Relaxed structures: Ag2TeI6

In Ag2TeI6, every Ag atom was replaced by Li or Na. Each began in the structure of Ag2TeI6, and the atoms and the lattice relaxed within its symmetry.

Ag2TeI6 (P-31m), relaxed in LDA (GPAW):
{"group": "P-31m", "cell": {"a": 7.21, "c": 6.554}, "sites": [["Ag", "2c", "1/3", "2/3", 0], ["I", "6k", 0, 0.334, 0.2597], ["Te", "1a", 0, 0, 0]]}

Ag2TeI6 (P-31m), relaxed in vdW-DF3-opt1 (Quantum ESPRESSO):
{"group": "P-31m", "cell": {"a": 7.331, "c": 6.745}, "sites": [["Ag", "2c", "1/3", "2/3", 0], ["I", "6k", 0, 0.3311, 0.2571], ["Te", "1a", 0, 0, 0]]}

Ag2TeI6 (P-31m), relaxed in r2SCAN+rVV10 (our DFT code):
{"group": "P-31m", "cell": {"a": 7.367, "c": 6.877}, "sites": [["Ag", "2c", "1/3", "2/3", 0], ["I", "6k", 0, 0.3272, 0.2525], ["Te", "1a", 0, 0, 0]]}

Ag2TeI6 (P-31m), relaxed in optB88-vdW (SIESTA):
{"group": "P-31m", "cell": {"a": 7.471, "c": 6.765}, "sites": [["Ag", "2c", "1/3", "2/3", 0], ["I", "6k", 0, 0.3332, 0.2613], ["Te", "1a", 0, 0, 0]]}

Li2TeI6 (P-31m), relaxed in rVV10 (our DFT code):
{"group": "P-31m", "cell": {"a": 7.313, "c": 6.809}, "sites": [["I", "6k", 0, 0.3382, 0.2544], ["Li", "2c", "1/3", "2/3", 0], ["Te", "1a", 0, 0, 0]]}

Li2TeI6 (P-31m), relaxed in r2SCAN+D3(BJ) (our DFT code):
{"group": "P-31m", "cell": {"a": 7.273, "c": 6.914}, "sites": [["I", "6k", 0, 0.3328, 0.2465], ["Li", "2c", "1/3", "2/3", 0], ["Te", "1a", 0, 0, 0]]}

Li2TeI6 (P-31m), relaxed in r2SCAN+rVV10 (our DFT code):
{"group": "P-31m", "cell": {"a": 7.264, "c": 6.884}, "sites": [["I", "6k", 0, 0.333, 0.2478], ["Li", "2c", "1/3", "2/3", 0], ["Te", "1a", 0, 0, 0]]}

Li2TeI6 (P-31m), relaxed in optB88-vdW (SIESTA):
{"group": "P-31m", "cell": {"a": 7.318, "c": 6.845}, "sites": [["I", "6k", 0, 0.3392, 0.2549], ["Li", "2c", "1/3", "2/3", 0], ["Te", "1a", 0, 0, 0]]}

Na2TeI6 (P-31m), relaxed in rVV10 (our DFT code):
{"group": "P-31m", "cell": {"a": 7.641, "c": 6.933}, "sites": [["I", "6k", 0, 0.3193, 0.2591], ["Na", "2c", "1/3", "2/3", 0], ["Te", "1a", 0, 0, 0]]}

Na2TeI6 (P-31m), relaxed in r2SCAN+D3(BJ) (our DFT code):
{"group": "P-31m", "cell": {"a": 7.632, "c": 7.037}, "sites": [["I", "6k", 0, 0.3139, 0.2496], ["Na", "2c", "1/3", "2/3", 0], ["Te", "1a", 0, 0, 0]]}

Na2TeI6 (P-31m), relaxed in LDA (GPAW):
{"group": "P-31m", "cell": {"a": 7.438, "c": 6.77}, "sites": [["I", "6k", 0, 0.317, 0.2582], ["Na", "2c", "1/3", "2/3", 0], ["Te", "1a", 0, 0, 0]]}

Na2TeI6 (P-31m), relaxed in vdW-DF3-opt1 (Quantum ESPRESSO):
{"group": "P-31m", "cell": {"a": 7.58, "c": 6.931}, "sites": [["I", "6k", 0, 0.3158, 0.2553], ["Na", "2c", "1/3", "2/3", 0], ["Te", "1a", 0, 0, 0]]}

Na2TeI6 (P-31m), relaxed in r2SCAN+rVV10 (our DFT code):
{"group": "P-31m", "cell": {"a": 7.614, "c": 7.009}, "sites": [["I", "6k", 0, 0.3143, 0.251], ["Na", "2c", "1/3", "2/3", 0], ["Te", "1a", 0, 0, 0]]}

Na2TeI6 (P-31m), relaxed in optB88-vdW (SIESTA):
{"group": "P-31m", "cell": {"a": 7.65, "c": 6.966}, "sites": [["I", "6k", 0, 0.3207, 0.259], ["Na", "2c", "1/3", "2/3", 0], ["Te", "1a", 0, 0, 0]]}

Na2TeI6 (P-31m), held on the lattice of Ag2TeI6, relaxed in HSE06+D3 (VASP):
{"group": "P-31m", "cell": {"a": 7.434, "c": 7.07}, "sites": [["I", "6k", 0, 0.3139, 0.2515], ["Na", "2c", "1/3", "2/3", 0], ["Te", "1a", 0, 0, 0]]}

Na2TeI6 (P-31m), held on the lattice of Ag2TeI6, relaxed in rVV10 (our DFT code):
{"group": "P-31m", "cell": {"a": 7.485, "c": 6.755}, "sites": [["I", "6k", 0, 0.3241, 0.2663], ["Na", "2c", "1/3", "2/3", 0], ["Te", "1a", 0, 0, 0]]}

Na2TeI6 (P-31m), held on the lattice of Ag2TeI6, relaxed in r2SCAN+D3(BJ) (our DFT code):
{"group": "P-31m", "cell": {"a": 7.388, "c": 6.902}, "sites": [["I", "6k", 0, 0.3196, 0.2586], ["Na", "2c", "1/3", "2/3", 0], ["Te", "1a", 0, 0, 0]]}

Na2TeI6 (P-31m), held on the lattice of Ag2TeI6, relaxed in r2SCAN+rVV10 (our DFT code):
{"group": "P-31m", "cell": {"a": 7.366, "c": 6.878}, "sites": [["I", "6k", 0, 0.3202, 0.2599], ["Na", "2c", "1/3", "2/3", 0], ["Te", "1a", 0, 0, 0]]}

Na2TeI6 (P-31m), held on the lattice of Ag2TeI6, relaxed in optB88-vdW (SIESTA):
{"group": "P-31m", "cell": {"a": 7.471, "c": 6.762}, "sites": [["I", "6k", 0, 0.3261, 0.2673], ["Na", "2c", "1/3", "2/3", 0], ["Te", "1a", 0, 0, 0]]}
